Relaxed point defects in HgS (P3221)

Each is one defect in a periodic cell, named by the atoms that it adds and removes. Nearby atoms may have rearranged, and its site needn't be the most stable one. Unless it was free, the lattice is the bulk crystal's, which may come from another functional.

One interstitial H atom (HHg27S27, charge +1), loosely relaxed in r2SCAN+rVV10:
55
Lattice="6.2409 -3.6032 -9.5328 0 7.2064 -9.5328 6.2409 3.6032 9.5328" pbc="T T T"
Hg 5.615 4.652 -15.897
Hg 7.429 3.629 -12.765
S 7.252 1.862 -11.154
S 5.298 5.394 -11.242
S 9.379 5.441 -11.109
Hg 7.608 -0.841 -9.685
Hg 5.592 2.572 -9.566
Hg 3.525 5.812 -9.612
Hg 11.842 6.168 -9.558
Hg 9.757 2.581 -9.533
Hg 7.7 6.173 -9.548
S 2.306 7.416 -8.095
S 6.192 0.108 -8.005
S 8.289 3.632 -7.966
S 4.122 3.699 -8.015
S 6.223 7.213 -7.961
S 10.398 7.239 -7.975
H 1.642 6.491 -7.391
Hg 7.694 1.074 -6.384
Hg 9.777 4.628 -6.364
Hg 5.61 4.716 -6.39
Hg 7.724 8.2 -6.355
Hg 3.525 0.967 -6.311
Hg 1.427 4.346 -6.186
Hg 3.587 8.363 -6.206
S 7.351 -1.818 -4.871
S 5.146 1.836 -4.773
S 9.308 1.813 -4.758
S 3.083 5.384 -4.795
S 11.399 5.411 -4.77
S 9.358 9.001 -4.776
S 7.231 5.414 -4.748
S 5.288 9.026 -4.642
Hg 9.502 0.027 -3.168
Hg 5.344 0.061 -3.18
Hg 3.332 3.631 -3.164
Hg 7.4 3.598 -3.191
Hg 11.516 3.612 -3.191
Hg 9.531 7.188 -3.203
Hg 5.365 7.164 -3.143
S 3.061 1.839 -1.582
S 7.246 1.821 -1.581
S 11.408 1.824 -1.598
S 9.339 5.412 -1.592
S 5.162 5.39 -1.548
S 7.37 9.039 -1.484
Hg 5.623 2.53 0.036
Hg 9.771 2.559 -0.001
Hg 7.691 6.096 0.022
S 4.119 3.552 1.601
S 8.304 3.621 1.571
S 6.224 7.178 1.594
Hg 5.597 4.559 3.205
S 7.219 5.367 4.782
Hg 7.524 3.628 6.43

One interstitial H atom (HHg27S27, charge -1), loosely relaxed in r2SCAN+rVV10:
55
Lattice="6.2409 -3.6032 -9.5328 0 7.2064 -9.5328 6.2409 3.6032 9.5328" pbc="T T T"
Hg 5.753 4.608 -15.996
Hg 7.419 3.713 -12.698
Hg 3.402 3.687 -12.641
S 5.497 5.162 -11.375
S 7.35 1.766 -11.217
S 9.381 5.438 -11.142
Hg 5.694 2.424 -9.578
Hg 7.658 6.141 -9.59
Hg 11.801 6.156 -9.56
Hg 3.701 5.674 -9.263
S 6.252 0.088 -8.04
S 4.224 3.608 -7.993
S 8.32 3.647 -8.002
S 6.219 7.206 -7.979
S 10.341 7.236 -7.97
S 1.732 7.351 -7.795
Hg 7.712 1.047 -6.379
Hg 9.8 4.647 -6.379
Hg 1.463 4.691 -6.409
Hg 7.709 8.191 -6.36
Hg 3.559 0.897 -6.302
Hg 5.624 4.646 -6.272
Hg 3.403 8.266 -6.347
S 3.155 5.413 -4.856
S 7.293 -1.666 -4.804
S 5.154 1.789 -4.759
S 9.333 1.831 -4.78
S 11.419 5.426 -4.774
S 7.306 5.417 -4.734
Hg 5.446 -0.09 -3.233
Hg 9.526 0.012 -3.217
Hg 3.207 3.628 -3.24
Hg 7.429 3.615 -3.163
Hg 11.618 3.621 -3.195
Hg 5.35 7.257 -3.185
S 3.12 1.807 -1.688
S 7.268 1.811 -1.597
S 11.436 1.823 -1.602
S 5.194 5.424 -1.619
S 9.388 5.432 -1.566
S 7.168 8.962 -1.623
H 3.503 -0.097 -0.529
Hg 1.502 2.407 0.018
Hg 5.58 2.529 -0.047
Hg 9.795 2.545 -0.008
Hg 3.539 6.157 -0.039
Hg 7.701 6.177 -0.032
S 4.146 3.636 1.526
S 8.323 3.61 1.564
S 6.231 7.199 1.563
Hg 5.639 4.605 3.151
S 5.137 1.791 4.691
S 9.278 1.824 4.788
S 7.23 5.392 4.774
Hg 7.431 3.567 6.35
